Relaxed crystal structures

Bi14O16(SO2)(SO4)4 (C2), relaxed in r2SCAN+rVV10:
{"group": "C2", "cell": {"a": 21.799, "b": 5.595, "c": 14.863, "beta": 119.87}, "sites": [["Bi", "4c", 0.0056, 0, 0.2052], ["Bi", "4c", 0.0387, 0.5073, 0.3977], ["Bi", "4c", 0.1242, 0.0238, 0.0719], ["Bi", "4c", 0.1419, 0.4444, 0.2595], ["Bi", "4c", 0.181, 0.9121, 0.4672], ["Bi", "4c", 0.2179, 0.4794, 0.6604], ["Bi", "4c", 0.2451, 0.0221, 0.8679], ["S", "2a", 0, 0.627, 0], ["S", "4c", 0.0947, 0.0295, 0.6218], ["S", "4c", 0.1421, 0.4989, 0.8876], ["O", "4c", 0.0647, 0.4899, 0.8216], ["O", "4c", 0.0642, 0.972, 0.6877], ["O", "4c", 0.0671, 0.4624, 0.0559], ["O", "4c", 0.0684, 0.2526, 0.3214], ["O", "4c", 0.0701, 0.7582, 0.3191], ["O", "4c", 0.0736, 0.8603, 0.5364], ["O", "4c", 0.0787, 0.2777, 0.5827], ["O", "4c", 0.0956, 0.0566, 0.1872], ["O", "4c", 0.1509, 0.5374, 0.49], ["O", "4c", 0.1645, 0.7219, 0.9519], ["O", "4c", 0.168, 0.2939, 0.9637], ["O", "4c", 0.1785, 0.4841, 0.8266], ["O", "4c", 0.1753, 0.0123, 0.687], ["O", "4c", 0.1979, 0.7598, 0.1728], ["O", "4c", 0.2029, 0.2646, 0.1785], ["O", "4c", 0.2258, 0.2338, 0.3844], ["O", "4c", 0.2267, 0.7352, 0.3873]]}

HfOS (P4/nmm), relaxed in r2SCAN+rVV10:
{"group": "P4/nmm", "origin": 2, "cell": {"a": 3.559, "c": 6.338}, "sites": [["Hf", "2c", 0.25, 0.25, 0.1965], ["S", "2c", 0.25, 0.25, 0.629], ["O", "2a", 0.75, 0.25, 0]]}

Hf2O2SeS (P4mm), relaxed in r2SCAN+rVV10:
{"group": "P4mm", "cell": {"a": 3.59, "c": 6.516}, "sites": [["Hf", "1a", 0, 0, 0.185], ["Hf", "1b", 0.5, 0.5, 0.8057], ["Se", "1b", 0.5, 0.5, 0.3708], ["S", "1a", 0, 0, 0.6329], ["O", "2c", 0.5, 0, -0.0043]]}

Zr2O2SeS (P4mm), relaxed in r2SCAN+rVV10:
{"group": "P4mm", "cell": {"a": 3.626, "c": 6.522}, "sites": [["Zr", "1a", 0, 0, 0.186], ["Zr", "1b", 0.5, 0.5, 0.8067], ["Se", "1b", 0.5, 0.5, 0.3719], ["S", "1a", 0, 0, 0.6317], ["O", "2c", 0.5, 0, -0.0038]]}

Th2O2TeS (P4/nmm), relaxed in r2SCAN+rVV10:
{"group": "P4/nmm", "origin": 2, "cell": {"a": 4.005, "c": 15.309}, "sites": [["S", "2c", 0.25, 0.25, 0.0611], ["Th", "2c", 0.25, 0.25, 0.8689], ["O", "4f", 0.75, 0.25, 0.2183], ["Th", "2c", 0.25, 0.25, 0.3046], ["Te", "2c", 0.25, 0.25, 0.5901]]}

Zr2O2SeS (P4/nmm), relaxed in r2SCAN+rVV10:
{"group": "P4/nmm", "origin": 2, "cell": {"a": 3.626, "c": 13.047}, "sites": [["S", "2c", 0.25, 0.25, 0.0622], ["Zr", "2c", 0.25, 0.25, 0.8529], ["O", "4f", 0.75, 0.25, 0.242], ["Zr", "2c", 0.25, 0.25, 0.3368], ["Se", "2c", 0.25, 0.25, 0.5679]]}

Zr8O8TeSe3S4 (P4mm), relaxed in r2SCAN+rVV10:
{"group": "P4mm", "cell": {"a": 5.048, "c": 14.873}, "sites": [["S", "1a", 0, 0, 0.0602], ["S", "1b", 0.5, 0.5, 0.0599], ["Zr", "2c", 0.5, 0, 0.1354], ["O", "4d", 0.2501, 0.2501, 0.2197], ["Zr", "1a", 0, 0, 0.3027], ["Zr", "1b", 0.5, 0.5, 0.3035], ["Se", "2c", 0.5, 0, 0.3969], ["Te", "1a", 0, 0, 0.5934], ["Se", "1b", 0.5, 0.5, 0.6133], ["Zr", "2c", 0.5, 0, 0.7068], ["O", "4d", 0.249, 0.249, 0.7897], ["Zr", "1a", 0, 0, 0.8744], ["Zr", "1b", 0.5, 0.5, 0.8734], ["S", "2c", 0.5, 0, 0.9494]]}

Zr2O2SeS (P4/nmm), relaxed in r2SCAN+rVV10:
{"group": "P4/nmm", "origin": 2, "cell": {"a": 3.556, "c": 14.528}, "sites": [["S", "2c", 0.25, 0.25, 0.0568], ["Zr", "2c", 0.25, 0.25, 0.8657], ["O", "4f", 0.75, 0.25, 0.2208], ["Zr", "2c", 0.25, 0.25, 0.3065], ["Se", "2c", 0.25, 0.25, 0.5977]]}

Zr2O2SeS (P4mm), relaxed in r2SCAN+rVV10:
{"group": "P4mm", "cell": {"a": 3.498, "c": 7.8}, "sites": [["Zr", "1a", 0, 0, 0.1615], ["Zr", "1b", 0.5, 0.5, 0.8369], ["Se", "1b", 0.5, 0.5, 0.3417], ["S", "1a", 0, 0, 0.6804], ["O", "2c", 0.5, 0, 0.0006]]}

Zr2O2SeS (P4/nmm), relaxed in r2SCAN+rVV10:
{"group": "P4/nmm", "origin": 2, "cell": {"a": 3.627, "c": 26.081}, "sites": [["S", "2c", 0.25, 0.25, 0.0311], ["Zr", "2c", 0.25, 0.25, 0.9264], ["O", "4f", 0.75, 0.25, 0.121], ["Zr", "2c", 0.25, 0.25, 0.1682], ["S", "2c", 0.25, 0.25, 0.7879], ["Se", "2c", 0.25, 0.25, 0.277], ["Zr", "2c", 0.25, 0.25, 0.6767], ["O", "4f", 0.75, 0.25, 0.3709], ["Zr", "2c", 0.25, 0.25, 0.4184], ["Se", "2c", 0.25, 0.25, 0.5339]]}

Zr2O2SeS (P4/nmm), relaxed in r2SCAN+rVV10:
{"group": "P4/nmm", "origin": 2, "cell": {"a": 3.589, "c": 27.546}, "sites": [["S", "2c", 0.25, 0.25, 0.0297], ["Zr", "2c", 0.25, 0.25, 0.9298], ["O", "4f", 0.75, 0.25, 0.1155], ["Zr", "2c", 0.25, 0.25, 0.1607], ["S", "2c", 0.25, 0.25, 0.7977], ["Se", "2c", 0.25, 0.25, 0.2648], ["Zr", "2c", 0.25, 0.25, 0.6906], ["O", "4f", 0.75, 0.25, 0.3547], ["Zr", "2c", 0.25, 0.25, 0.3996], ["Se", "2c", 0.25, 0.25, 0.5503]]}

Zr2O2SeS (P21), relaxed in r2SCAN+rVV10:
{"group": "P2_1", "cell": {"a": 5.766, "b": 5.767, "c": 5.77, "beta": 89.2}, "sites": [["Zr", "2a", 0.3297, 0.32, 0.0758], ["Zr", "2a", 0.1806, 0.67, 0.5735], ["O", "2a", 0.9007, 0.8939, 0.6481], ["O", "2a", 0.5949, 0.0888, 0.1573], ["S", "2a", 0.5831, 0.5773, 0.3322], ["Se", "2a", 0.9085, 0.4015, 0.8436]]}
